Relaxed structures from a DFT study of Ti at the coincidence interface of Mo(110) with O-terminated α-quartz SiO2(0001)

They can include metastable forms and reference structures, such as a clean host or a free molecule. Learned potentials proposed many of the starting structures, and made any amorphous part.

A slab (Mo100O72Si30Ti, net moment 3.5 μB), relaxed in r2SCAN with the first 35 atoms held:
203
Lattice="-5.4572 7.7176 0 -11.8239 -5.1451 0 0 0 35.64" pbc="T T F"
Si -12.531 -2.792 15.338
Si -7.523 -2.19 15.453
Si -14.877 1.474 15.468
Si -10.098 1.715 15.466
Si -5.642 1.717 15.479
Si -8.305 5.784 15.452
O -11.284 -2.181 16.149
O -13.486 1.748 16.289
O -7.02 1.66 16.337
O -9.639 5.588 16.342
O -8.462 -3.113 16.423
O -1.855 1.932 16.425
O -6.837 -1.115 16.478
O -10.925 0.724 16.47
O -9.459 2.805 16.505
O -16.039 1.476 16.639
O -4.506 1.902 16.625
O -7.241 6.363 16.605
Mo -7.851 2.904 17.947
Mo -13.236 3.101 17.922
Mo -7.103 0.399 17.982
Mo -1.542 0.508 18.017
Mo -12.432 0.595 17.952
Mo -11.426 -2.147 18.101
Mo -5.852 -2.061 18.081
Mo -5.995 5.548 18.121
Mo -8.857 -2.112 18.238
Mo -9.684 0.322 18.194
Mo -16.141 3.01 18.227
Mo -5.123 3.145 18.238
Mo -2.332 3.076 18.17
Mo -10.656 3.222 18.189
Mo -8.697 5.745 18.187
Mo -15.092 0.411 18.263
Mo -4.177 0.569 18.258
O -3.889 0.283 6.49
O -6.861 4.256 6.543
O -13.827 -0.556 6.608
O -9.391 -0.784 6.689
O -11.234 -4.003 6.813
O -12.021 2.918 6.925
O -3.336 3.761 7.006
O -8.009 1.276 7.313
O -9.922 -3.288 7.417
O -9.959 5.657 7.543
O -5.912 -2.206 7.768
Si -3.976 -0.501 7.883
Si -8.973 0.087 7.99
O -8.261 2.53 7.995
Si -6.903 3.514 7.964
Si -13.983 -1.162 8.094
Si -11.826 3.931 8.133
Si -10.669 -4.453 8.261
O -5.565 2.689 8.345
O -15.462 1.843 8.547
O -2.563 -0.826 8.64
O -13.084 -2.361 8.651
O -10.207 0.738 8.815
O -4.871 0.249 9.016
O -13.186 4.335 8.969
O -8.112 -0.749 9.072
O -10.797 3.3 9.224
O -7.202 4.45 9.262
O -14.232 -0.262 9.404
O -11.474 -4.102 9.623
Si -5.306 1.689 9.578
Si -7.91 5.78 9.808
Si -7.825 -2.079 9.921
Si -15.125 0.99 9.875
Si -10.45 1.889 9.911
Si -12.439 -2.869 10.035
O -9.354 5.404 10.41
O -6.639 1.543 10.457
O -4.189 2.332 10.562
O -4.631 5.59 10.605
O -6.484 -1.938 10.798
O -11.575 -1.733 10.806
O -11.696 1.45 10.848
O -14.293 1.87 10.944
O -9.183 2.037 10.904
O -9.025 -2.3 10.971
O -1.719 1.793 11.105
O -7.071 6.388 11.054
Si -5.056 -2.098 11.48
Si -7.754 1.778 11.565
Si -3.104 2.328 11.738
Si -5.653 6.101 11.74
Si -10.323 -1.904 11.811
Si -12.939 1.744 11.807
O -4.792 -0.742 12.315
O -16.898 2.282 12.416
O -2.979 3.818 12.37
O -7.73 0.447 12.496
O -7.444 3.039 12.533
O -10.475 4.388 12.546
O -12.765 3.136 12.631
O -10.128 -0.535 12.663
O -10.543 -3.061 12.903
O -13.062 0.55 12.896
O -3.479 1.388 12.996
O -5.822 5.044 12.951
Si -13.954 -0.615 13.542
Si -8.801 -0.184 13.512
Si -4.159 0.045 13.539
Si -11.521 3.65 13.52
Si -10.945 -4.451 13.559
Si -6.674 3.886 13.647
O -8.307 -1.535 14.228
O -13.037 -1.719 14.263
O -3.034 -0.809 14.324
O -10.914 2.356 14.258
O -15.162 2.643 14.403
O -5.64 2.99 14.503
O -12.146 -4.182 14.612
O -5.335 0.403 14.608
O -14.885 0.048 14.709
O -8.981 0.843 14.734
O -7.734 4.464 14.744
O -11.862 4.626 14.754
Mo -11.515 1.796 20.226
Mo -8.726 1.765 20.245
Mo -12.398 -3.366 20.339
Mo -9.656 -3.393 20.311
Mo -13.25 -0.811 20.316
Mo -10.595 -0.781 20.33
Mo -7.819 -0.831 20.332
Mo -5.132 -0.786 20.291
Mo -14.176 1.76 20.282
Mo -6.051 1.795 20.289
Mo -3.266 1.77 20.311
Mo -9.641 4.335 20.303
Mo -12.406 4.379 20.338
Mo -6.947 4.356 20.296
Mo -4.182 4.354 20.347
Mo -5.145 6.934 20.294
Mo -2.355 -0.796 20.369
Mo -8.761 -2.068 22.549
Mo -6.011 -2.095 22.534
Mo -15.112 0.492 22.543
Mo -9.671 0.498 22.518
Mo -6.934 0.483 22.537
Mo -5.114 3.049 22.55
Mo -13.286 3.06 22.534
Mo -10.553 3.055 22.525
Mo -7.842 3.055 22.54
Mo -8.755 5.635 22.544
Mo -11.471 -2.103 22.564
Mo -12.373 0.491 22.55
Mo -4.206 0.488 22.554
Mo -1.475 0.485 22.553
Mo -16.016 3.055 22.551
Mo -2.374 3.068 22.561
Mo -6.015 5.622 22.561
Mo -12.378 -3.366 24.795
Mo -9.653 -3.379 24.78
Mo -13.296 -0.801 24.769
Mo -10.562 -0.799 24.798
Mo -7.837 -0.798 24.756
Mo -5.108 -0.799 24.771
Mo -2.377 -0.794 24.789
Mo -14.206 1.773 24.773
Mo -11.475 1.771 24.761
Mo -8.749 1.773 24.756
Mo -6.019 1.775 24.76
Mo -3.291 1.773 24.78
Mo -12.384 4.342 24.752
Mo -9.66 4.344 24.762
Mo -6.935 4.347 24.769
Mo -4.197 4.343 24.784
Mo -5.109 6.919 24.781
Mo -11.486 -2.089 27.028
Mo -8.738 -2.103 27.008
Mo -6.022 -2.083 26.991
Mo -15.111 0.484 26.983
Mo -12.396 0.49 27.004
Mo -9.664 0.475 27.011
Mo -6.94 0.495 27.02
Mo -4.205 0.497 27.005
Mo -1.469 0.491 27.034
Mo -2.362 3.047 27.035
Mo -16.039 3.072 27.034
Mo -13.291 3.053 26.99
Mo -10.556 3.062 27.028
Mo -7.832 3.054 26.999
Mo -5.112 3.069 26.996
Mo -8.739 5.642 27.023
Mo -6.01 5.634 27.006
Mo -9.588 -3.358 29.091
Mo -7.787 -0.818 29.13
Mo -5.14 -0.833 29.13
Mo -2.399 -0.81 29.085
Mo -13.341 -0.717 29.103
Mo -10.523 -0.743 29.08
Mo -14.165 1.759 29.132
Mo -11.512 1.808 29.133
Mo -5.974 1.767 29.14
Mo -3.36 1.755 29.096
Mo -6.946 4.285 29.13
Mo -12.418 4.359 29.143
Mo -9.656 4.377 29.13
Mo -4.218 4.373 29.13
Mo -5.089 6.822 29.096
Ti -8.747 1.77 29.239

A slab (Mo100O72Si30Ti, net moment 3.5 μB), relaxed in r2SCAN with the first 35 atoms held:
203
Lattice="-5.4572 7.7176 0 -11.8239 -5.1451 0 0 0 35.64" pbc="T T F"
Si -12.531 -2.792 15.338
Si -7.523 -2.19 15.453
Si -14.877 1.474 15.468
Si -10.098 1.715 15.466
Si -5.642 1.717 15.479
Si -8.305 5.784 15.452
O -11.284 -2.181 16.149
O -13.486 1.748 16.289
O -7.02 1.66 16.337
O -9.639 5.588 16.342
O -8.462 -3.113 16.423
O -1.855 1.932 16.425
O -6.837 -1.115 16.478
O -10.925 0.724 16.47
O -9.459 2.805 16.505
O -16.039 1.476 16.639
O -4.506 1.902 16.625
O -7.241 6.363 16.605
Mo -7.851 2.904 17.947
Mo -13.236 3.101 17.922
Mo -7.103 0.399 17.982
Mo -1.542 0.508 18.017
Mo -12.432 0.595 17.952
Mo -11.426 -2.147 18.101
Mo -5.852 -2.061 18.081
Mo -5.995 5.548 18.121
Mo -8.857 -2.112 18.238
Mo -9.684 0.322 18.194
Mo -16.141 3.01 18.227
Mo -5.123 3.145 18.238
Mo -2.332 3.076 18.17
Mo -10.656 3.222 18.189
Mo -8.697 5.745 18.187
Mo -15.092 0.411 18.263
Mo -4.177 0.569 18.258
O -3.889 0.281 6.489
O -6.859 4.26 6.542
O -13.824 -0.552 6.608
O -9.392 -0.782 6.69
O -11.233 -4.003 6.813
O -12.022 2.916 6.927
O -3.333 3.763 7.004
O -8.003 1.274 7.316
O -9.921 -3.288 7.415
O -9.958 5.656 7.545
O -5.912 -2.207 7.767
Si -3.976 -0.501 7.882
Si -8.971 0.088 7.991
O -8.26 2.531 7.99
Si -6.903 3.516 7.963
Si -13.981 -1.16 8.093
Si -11.826 3.93 8.134
Si -10.668 -4.452 8.261
O -5.564 2.691 8.344
O -15.461 1.844 8.548
O -13.081 -2.358 8.649
O -2.564 -0.825 8.64
O -10.205 0.739 8.815
O -4.872 0.25 9.014
O -13.185 4.333 8.97
O -8.112 -0.75 9.073
O -10.796 3.3 9.225
O -7.202 4.451 9.261
O -14.232 -0.262 9.404
O -11.473 -4.1 9.623
Si -5.306 1.69 9.576
Si -7.91 5.78 9.808
Si -7.825 -2.08 9.922
Si -15.124 0.99 9.875
Si -10.449 1.889 9.912
Si -12.438 -2.867 10.034
O -9.354 5.404 10.41
O -6.64 1.544 10.455
O -4.19 2.332 10.562
O -4.63 5.59 10.606
O -6.484 -1.938 10.798
O -11.574 -1.733 10.807
O -11.696 1.45 10.847
O -14.292 1.871 10.943
O -9.183 2.038 10.904
O -9.024 -2.3 10.972
O -1.72 1.795 11.102
O -7.07 6.388 11.053
Si -5.055 -2.098 11.48
Si -7.753 1.778 11.565
Si -3.104 2.328 11.738
Si -5.653 6.102 11.74
Si -10.323 -1.903 11.811
Si -12.938 1.744 11.807
O -4.792 -0.741 12.314
O -16.898 2.284 12.415
O -2.979 3.819 12.37
O -7.729 0.448 12.497
O -7.442 3.04 12.531
O -10.474 4.389 12.547
O -12.764 3.136 12.631
O -10.127 -0.534 12.663
O -10.542 -3.06 12.905
O -13.062 0.55 12.896
O -3.478 1.389 12.995
O -5.822 5.046 12.952
Si -13.954 -0.615 13.541
Si -8.8 -0.183 13.512
Si -4.158 0.046 13.539
Si -11.521 3.65 13.52
Si -10.945 -4.451 13.56
Si -6.674 3.887 13.647
O -8.306 -1.534 14.227
O -13.037 -1.719 14.263
O -3.034 -0.809 14.324
O -10.913 2.356 14.258
O -15.162 2.643 14.403
O -5.639 2.991 14.503
O -12.146 -4.182 14.612
O -5.335 0.403 14.608
O -14.885 0.048 14.709
O -8.981 0.843 14.735
O -7.734 4.464 14.744
O -11.863 4.625 14.754
Mo -11.515 1.795 20.224
Mo -8.724 1.765 20.245
Mo -12.398 -3.367 20.34
Mo -9.656 -3.391 20.312
Mo -13.249 -0.811 20.317
Mo -10.594 -0.781 20.329
Mo -7.819 -0.831 20.331
Mo -5.131 -0.786 20.291
Mo -14.176 1.762 20.281
Mo -6.05 1.794 20.289
Mo -3.264 1.77 20.311
Mo -9.642 4.334 20.302
Mo -12.405 4.379 20.337
Mo -6.947 4.357 20.297
Mo -4.181 4.354 20.349
Mo -5.144 6.933 20.295
Mo -2.356 -0.797 20.37
Mo -8.76 -2.07 22.546
Mo -6.012 -2.097 22.531
Mo -15.112 0.49 22.546
Mo -12.375 0.495 22.546
Mo -9.671 0.498 22.515
Mo -6.93 0.481 22.539
Mo -5.11 3.046 22.549
Mo -13.288 3.058 22.532
Mo -10.552 3.058 22.523
Mo -7.841 3.054 22.534
Mo -8.756 5.64 22.545
Mo -11.472 -2.1 22.569
Mo -4.206 0.488 22.558
Mo -1.473 0.487 22.555
Mo -16.017 3.054 22.553
Mo -2.373 3.067 22.565
Mo -6.016 5.619 22.562
Mo -12.377 -3.372 24.795
Mo -9.653 -3.379 24.781
Mo -13.3 -0.804 24.779
Mo -10.567 -0.803 24.788
Mo -7.837 -0.796 24.755
Mo -5.1 -0.791 24.782
Mo -2.371 -0.796 24.788
Mo -14.205 1.773 24.776
Mo -11.477 1.765 24.762
Mo -8.749 1.774 24.754
Mo -6.02 1.781 24.76
Mo -3.288 1.774 24.78
Mo -12.381 4.35 24.753
Mo -9.66 4.344 24.758
Mo -4.198 4.344 24.783
Mo -6.927 4.351 24.761
Mo -5.105 6.925 24.781
Mo -11.48 -2.085 27.039
Mo -8.743 -2.098 27.008
Mo -6.024 -2.083 26.999
Mo -15.115 0.491 26.985
Mo -12.387 0.499 27.006
Mo -9.662 0.475 27.017
Mo -6.928 0.49 27.002
Mo -4.2 0.494 27
Mo -7.837 3.049 26.997
Mo -16.042 3.074 27.037
Mo -13.294 3.054 26.995
Mo -10.566 3.072 27.007
Mo -5.095 3.054 27.018
Mo -2.356 3.062 27.018
Mo -8.733 5.631 27.021
Mo -6.005 5.626 27
Mo -1.479 0.496 27.051
Mo -9.582 -3.347 29.098
Mo -2.398 -0.899 29.09
Mo -10.522 -0.759 29.089
Mo -7.803 -0.787 29.128
Mo -5.125 -0.785 29.121
Mo -13.344 -0.689 29.099
Mo -14.169 1.776 29.136
Mo -11.481 1.818 29.126
Mo -8.734 1.775 29.129
Mo -6.045 1.773 29.144
Mo -9.655 4.325 29.128
Mo -6.941 4.308 29.135
Mo -12.403 4.367 29.137
Mo -4.221 4.372 29.134
Mo -5.086 6.824 29.094
Ti -3.292 1.769 29.194

A slab (Mo100O72Si30Ti, net moment 3.5 μB), relaxed in r2SCAN with the first 35 atoms held:
203
Lattice="-5.4572 7.7176 0 -11.8239 -5.1451 0 0 0 35.64" pbc="T T F"
Si -12.531 -2.792 15.338
Si -7.523 -2.19 15.453
Si -14.877 1.474 15.468
Si -10.098 1.715 15.466
Si -5.642 1.717 15.479
Si -8.305 5.784 15.452
O -11.284 -2.181 16.149
O -13.486 1.748 16.289
O -7.02 1.66 16.337
O -9.639 5.588 16.342
O -8.462 -3.113 16.423
O -1.855 1.932 16.425
O -6.837 -1.115 16.478
O -10.925 0.724 16.47
O -9.459 2.805 16.505
O -16.039 1.476 16.639
O -4.506 1.902 16.625
O -7.241 6.363 16.605
Mo -7.851 2.904 17.947
Mo -13.236 3.101 17.922
Mo -7.103 0.399 17.982
Mo -1.542 0.508 18.017
Mo -12.432 0.595 17.952
Mo -11.426 -2.147 18.101
Mo -5.852 -2.061 18.081
Mo -5.995 5.548 18.121
Mo -8.857 -2.112 18.238
Mo -9.684 0.322 18.194
Mo -16.141 3.01 18.227
Mo -5.123 3.145 18.238
Mo -2.332 3.076 18.17
Mo -10.656 3.222 18.189
Mo -8.697 5.745 18.187
Mo -15.092 0.411 18.263
Mo -4.177 0.569 18.258
O -3.887 0.282 6.49
O -6.861 4.26 6.543
O -13.827 -0.553 6.609
O -9.393 -0.783 6.689
O -11.234 -4.003 6.814
O -12.022 2.917 6.926
O -3.336 3.762 7.006
O -8.006 1.275 7.314
O -9.923 -3.287 7.416
O -9.958 5.657 7.545
O -5.912 -2.206 7.767
Si -3.976 -0.501 7.883
Si -8.972 0.088 7.99
O -8.261 2.531 7.992
Si -6.904 3.515 7.964
Si -13.983 -1.16 8.094
Si -11.826 3.931 8.133
Si -10.669 -4.452 8.261
O -5.565 2.69 8.344
O -15.461 1.845 8.548
O -2.563 -0.825 8.641
O -13.083 -2.359 8.65
O -10.206 0.738 8.815
O -4.871 0.25 9.015
O -13.185 4.334 8.969
O -8.112 -0.749 9.072
O -10.797 3.3 9.224
O -7.203 4.45 9.262
O -14.232 -0.261 9.405
O -11.473 -4.1 9.623
Si -5.307 1.69 9.577
Si -7.911 5.78 9.809
Si -7.825 -2.079 9.921
Si -15.125 0.99 9.876
Si -10.45 1.889 9.911
Si -12.439 -2.867 10.034
O -9.355 5.405 10.41
O -6.639 1.544 10.457
O -4.19 2.333 10.562
O -4.632 5.591 10.605
O -6.485 -1.937 10.798
O -11.575 -1.733 10.807
O -11.696 1.451 10.848
O -14.293 1.87 10.944
O -9.183 2.037 10.904
O -9.025 -2.299 10.97
O -1.721 1.794 11.103
O -7.072 6.388 11.055
Si -5.056 -2.097 11.48
Si -7.754 1.778 11.565
Si -3.104 2.328 11.738
Si -5.654 6.101 11.741
Si -10.323 -1.903 11.811
Si -12.939 1.744 11.807
O -4.793 -0.742 12.315
O -16.898 2.283 12.415
O -2.979 3.819 12.371
O -7.73 0.447 12.497
O -7.444 3.04 12.532
O -10.475 4.388 12.546
O -12.765 3.136 12.632
O -10.128 -0.535 12.663
O -10.542 -3.061 12.904
O -13.062 0.55 12.896
O -3.479 1.388 12.995
O -5.821 5.045 12.952
Si -13.954 -0.615 13.542
Si -8.8 -0.183 13.512
Si -4.159 0.045 13.539
Si -11.521 3.65 13.52
Si -10.945 -4.451 13.559
Si -6.674 3.886 13.647
O -8.306 -1.534 14.227
O -13.037 -1.719 14.264
O -3.034 -0.809 14.323
O -10.913 2.356 14.258
O -15.162 2.643 14.403
O -5.639 2.99 14.503
O -12.146 -4.182 14.612
O -5.335 0.403 14.608
O -14.885 0.047 14.709
O -8.981 0.843 14.735
O -7.734 4.464 14.744
O -11.862 4.625 14.754
Mo -11.514 1.795 20.224
Mo -8.727 1.765 20.243
Mo -12.398 -3.368 20.34
Mo -9.655 -3.388 20.312
Mo -13.25 -0.811 20.318
Mo -10.596 -0.781 20.329
Mo -7.818 -0.829 20.332
Mo -5.132 -0.787 20.29
Mo -14.178 1.76 20.281
Mo -6.05 1.795 20.288
Mo -3.266 1.77 20.312
Mo -9.64 4.336 20.303
Mo -12.406 4.378 20.337
Mo -6.947 4.356 20.295
Mo -4.183 4.353 20.349
Mo -5.143 6.934 20.295
Mo -2.355 -0.796 20.371
Mo -8.761 -2.073 22.545
Mo -6.01 -2.091 22.533
Mo -15.112 0.492 22.548
Mo -12.379 0.494 22.549
Mo -9.67 0.498 22.514
Mo -6.935 0.481 22.533
Mo -13.285 3.063 22.531
Mo -10.554 3.055 22.524
Mo -7.839 3.056 22.538
Mo -8.756 5.638 22.54
Mo -11.469 -2.101 22.566
Mo -4.207 0.492 22.558
Mo -1.474 0.488 22.554
Mo -5.111 3.049 22.553
Mo -16.017 3.051 22.557
Mo -2.374 3.069 22.562
Mo -6.017 5.62 22.566
Mo -12.383 -3.368 24.796
Mo -9.649 -3.381 24.78
Mo -13.293 -0.803 24.771
Mo -10.564 -0.802 24.785
Mo -7.837 -0.793 24.756
Mo -5.107 -0.796 24.768
Mo -2.375 -0.792 24.795
Mo -14.208 1.766 24.788
Mo -11.475 1.77 24.757
Mo -8.746 1.776 24.756
Mo -6.017 1.784 24.771
Mo -3.288 1.774 24.781
Mo -12.39 4.339 24.751
Mo -9.657 4.347 24.758
Mo -4.194 4.342 24.787
Mo -6.933 4.356 24.76
Mo -5.108 6.925 24.779
Mo -11.479 -2.086 27.022
Mo -8.745 -2.101 27.007
Mo -6.018 -2.081 26.996
Mo -15.108 0.488 26.985
Mo -12.388 0.491 27.009
Mo -9.667 0.481 27.014
Mo -6.93 0.484 27.003
Mo -4.205 0.502 27.015
Mo -1.466 0.496 27.025
Mo -16.048 3.075 27.04
Mo -13.287 3.054 26.998
Mo -10.569 3.073 27.004
Mo -7.837 3.053 27.009
Mo -5.117 3.061 26.988
Mo -8.737 5.646 27.016
Mo -5.989 5.623 27.033
Mo -2.371 3.058 27.054
Mo -9.579 -3.338 29.096
Mo -10.539 -0.766 29.081
Mo -7.801 -0.764 29.124
Mo -5.149 -0.836 29.13
Mo -2.408 -0.824 29.081
Mo -13.268 -0.71 29.1
Mo -14.194 1.748 29.118
Mo -3.35 1.735 29.098
Mo -11.464 1.83 29.131
Mo -8.759 1.763 29.135
Mo -5.996 1.78 29.131
Mo -9.65 4.35 29.129
Mo -6.967 4.305 29.134
Mo -12.407 4.351 29.138
Mo -5.112 6.889 29.078
Ti -4.214 4.34 29.221

A slab (Mo101O72Si30Ti, net moment 1.5 μB), relaxed in r2SCAN with the first 35 atoms held:
204
Lattice="-5.4572 7.7176 0 -11.8239 -5.1451 0 0 0 35.64" pbc="T T F"
Si -12.531 -2.792 15.338
Si -7.523 -2.19 15.453
Si -14.877 1.474 15.468
Si -10.098 1.715 15.466
Si -5.642 1.717 15.479
Si -8.305 5.784 15.452
O -11.284 -2.181 16.149
O -13.486 1.748 16.289
O -7.02 1.66 16.337
O -9.639 5.588 16.342
O -8.462 -3.113 16.423
O -1.855 1.932 16.425
O -6.837 -1.115 16.478
O -10.925 0.724 16.47
O -9.459 2.805 16.505
O -16.039 1.476 16.639
O -4.506 1.902 16.625
O -7.241 6.363 16.605
Mo -7.851 2.904 17.947
Mo -13.236 3.101 17.922
Mo -7.103 0.399 17.982
Mo -1.542 0.508 18.017
Mo -12.432 0.595 17.952
Mo -11.426 -2.147 18.101
Mo -5.852 -2.061 18.081
Mo -5.995 5.548 18.121
Mo -8.857 -2.112 18.238
Mo -9.684 0.322 18.194
Mo -16.141 3.01 18.227
Mo -5.123 3.145 18.238
Mo -2.332 3.076 18.17
Mo -10.656 3.222 18.189
Mo -8.697 5.745 18.187
Mo -15.092 0.411 18.263
Mo -4.177 0.569 18.258
O -11.469 3.719 6.593
O -7.057 4.306 6.58
O -12.957 -1.218 6.68
O -9.938 -0.861 6.829
O -11.462 -3.852 6.934
O -4.61 -1.063 7.071
O -8.344 1.287 7.056
Ti -11.308 -2.019 7.226
O -2.895 1.191 7.201
O -3.335 2.503 7.706
Si -13.968 -1.499 7.892
Si -9.211 0.125 7.889
O -8.455 2.452 7.93
Si -7.134 3.48 7.935
O -5.507 -1.714 8.047
Si -3.684 -0.048 8.036
Si -11.483 4.395 8.039
O -5.792 2.669 8.312
Si -10.828 -4.236 8.399
O -15.414 2.139 8.503
O -10.251 -2.731 8.654
O -2.502 -0.919 8.691
O -14.666 -0.305 8.722
O -7.485 -3.1 8.76
O -10.38 0.819 8.775
O -12.779 -2.085 8.872
O -8.228 -0.594 8.955
O -10.727 3.435 9.121
O -4.559 0.555 9.237
O -7.431 4.313 9.31
O -11.907 -4.385 9.648
Si -15.177 0.964 9.597
Si -5.375 1.874 9.637
Si -7.863 -1.918 9.796
Si -10.444 2.029 9.843
Si -7.977 5.707 9.874
Si -12.534 -3.006 10.2
O -6.691 1.455 10.441
O -4.669 5.667 10.435
O -9.445 5.47 10.454
O -6.556 -1.717 10.74
O -14.18 1.55 10.734
O -4.508 2.703 10.734
O -9.166 2.13 10.822
O -8.998 -2.238 10.912
O -11.624 1.605 10.86
O -2.079 1.808 10.953
O -7.104 6.259 11.122
O -11.667 -2.046 11.152
Si -5.183 -2.031 11.477
Si -7.775 1.834 11.537
Si -12.936 1.684 11.747
Si -5.61 6.1 11.676
Si -3.315 2.44 11.768
Si -10.239 -1.986 11.88
O -16.885 2.318 12.348
O -4.855 -0.751 12.39
O -2.99 3.882 12.406
O -7.784 0.544 12.517
O -7.405 3.115 12.464
O -10.678 4.391 12.465
O -12.892 3.054 12.642
O -10.118 -0.578 12.684
O -12.996 0.51 12.864
O -5.687 5.044 12.918
O -10.261 -3.135 12.998
O -3.602 1.44 13.004
Si -10.915 -4.47 13.543
Si -8.8 -0.166 13.52
Si -11.623 3.6 13.496
Si -13.912 -0.603 13.554
Si -4.19 0.058 13.569
Si -6.619 3.924 13.6
O -8.233 -1.504 14.204
O -10.894 2.349 14.226
O -13.013 -1.729 14.252
O -3.041 -0.764 14.357
O -15.171 2.587 14.389
O -5.649 2.983 14.489
O -12.133 -4.16 14.566
O -14.829 0.036 14.74
O -5.361 0.381 14.652
O -7.692 4.515 14.687
O -8.986 0.814 14.777
O -11.914 4.55 14.769
Mo -11.515 1.796 20.226
Mo -8.726 1.765 20.245
Mo -12.398 -3.367 20.34
Mo -9.655 -3.39 20.313
Mo -13.25 -0.812 20.318
Mo -10.595 -0.781 20.33
Mo -7.818 -0.83 20.333
Mo -5.131 -0.786 20.291
Mo -14.177 1.759 20.282
Mo -6.05 1.795 20.289
Mo -3.265 1.77 20.311
Mo -9.641 4.336 20.303
Mo -12.406 4.379 20.337
Mo -6.947 4.356 20.296
Mo -4.183 4.353 20.349
Mo -5.144 6.934 20.295
Mo -2.355 -0.797 20.371
Mo -8.76 -2.07 22.546
Mo -6.011 -2.094 22.535
Mo -15.112 0.492 22.544
Mo -12.376 0.493 22.548
Mo -9.671 0.498 22.514
Mo -6.934 0.483 22.536
Mo -5.111 3.047 22.549
Mo -13.287 3.06 22.535
Mo -10.553 3.055 22.524
Mo -7.842 3.055 22.535
Mo -8.756 5.637 22.541
Mo -11.47 -2.101 22.568
Mo -4.206 0.488 22.555
Mo -1.474 0.487 22.556
Mo -16.018 3.053 22.554
Mo -2.374 3.068 22.562
Mo -6.017 5.62 22.565
Mo -12.382 -3.369 24.795
Mo -9.651 -3.38 24.785
Mo -13.297 -0.801 24.773
Mo -10.563 -0.802 24.788
Mo -7.84 -0.796 24.756
Mo -5.106 -0.798 24.77
Mo -2.378 -0.791 24.793
Mo -14.205 1.771 24.778
Mo -11.474 1.769 24.76
Mo -8.748 1.774 24.757
Mo -6.02 1.779 24.761
Mo -3.289 1.774 24.785
Mo -12.387 4.343 24.75
Mo -9.657 4.345 24.762
Mo -4.194 4.344 24.788
Mo -6.932 4.353 24.761
Mo -5.104 6.923 24.781
Mo -11.485 -2.086 27.034
Mo -8.74 -2.1 27.014
Mo -6.022 -2.081 26.999
Mo -15.112 0.486 26.991
Mo -12.391 0.491 27.007
Mo -9.667 0.477 27.019
Mo -6.926 0.487 27.004
Mo -4.207 0.503 27.016
Mo -1.46 0.49 27.039
Mo -7.835 3.049 27.009
Mo -2.358 3.046 27.044
Mo -16.042 3.074 27.04
Mo -13.287 3.05 27
Mo -10.57 3.072 27.007
Mo -5.115 3.072 26.998
Mo -8.736 5.642 27.024
Mo -6.011 5.631 27.011
Mo -9.583 -3.34 29.094
Mo -10.545 -0.769 29.086
Mo -7.797 -0.765 29.13
Mo -5.153 -0.833 29.133
Mo -2.402 -0.822 29.086
Mo -13.318 -0.7 29.107
Mo -3.362 1.75 29.099
Mo -14.166 1.759 29.134
Mo -11.471 1.818 29.134
Mo -8.749 1.771 29.134
Mo -6.004 1.771 29.139
Mo -12.399 4.349 29.139
Mo -6.93 4.301 29.138
Mo -9.655 4.351 29.133
Mo -4.233 4.364 29.136
Mo -5.083 6.822 29.106
